Relaxed crystal structures

Mg2ScCr3S8 (R-3m), relaxed in r2SCAN+rVV10:
{"group": "R-3m", "cell": {"a": 7.257, "c": 17.808}, "sites": [["Mg", "6c", 0, 0, 0.3754], ["Sc", "3a", 0, 0, 0], ["Cr", "9d", 0.5, 0, 0.5], ["S", "6c", 0, 0, 0.2375], ["S", "18h", 0.1552, 0.8448, 0.0919]]}

CaGd2Te4 (C2/m), relaxed in r2SCAN+rVV10:
{"group": "C2/m", "cell": {"a": 14.799, "b": 4.415, "c": 7.627, "beta": 100.34}, "sites": [["Ca", "2d", 0, 0.5, 0.5], ["Gd", "4i", 0.7494, 0, 0.2432], ["Te", "4i", 0.1271, 0, 0.3759], ["Te", "4i", 0.3712, 0, 0.127]]}
